Relaxed surfaces of OBa5Hg3 (P4/nmm)

Miller indices refer to the conventional cell with roughly a = 4.1 Å, c = 36.1 Å. A slab's termination, or an adsorbate's site, needn't be the most stable one. Unless it was free, the lattice is the bulk crystal's, which may come from another functional.

A (001) slab (10 Ba, 6 Hg and 2 O atoms), relaxed in r2SCAN+rVV10 with the first 11 atoms held:
18
Lattice="4.0875 0 0 0 4.0875 0 0 0 49.4789" pbc="T T F"
Ba 3.066 3.066 13.252
Hg 1.022 1.022 15.108
Ba 3.066 3.066 17.265
Hg 1.022 1.022 19.372
Ba 3.066 3.066 21.456
Hg 1.022 1.022 23.569
Ba 3.066 3.066 25.509
Ba 1.022 1.022 29.322
Hg 3.066 3.066 31.262
Ba 1.022 1.022 33.375
Hg 3.066 3.066 35.459
Ba 3.066 3.066 7.937
O 1.022 1.022 8.125
Ba 1.022 1.022 10.535
O 3.066 3.066 10.504
Ba 1.022 1.022 37.562
Hg 3.066 3.066 39.708
Ba 1.022 1.022 41.583
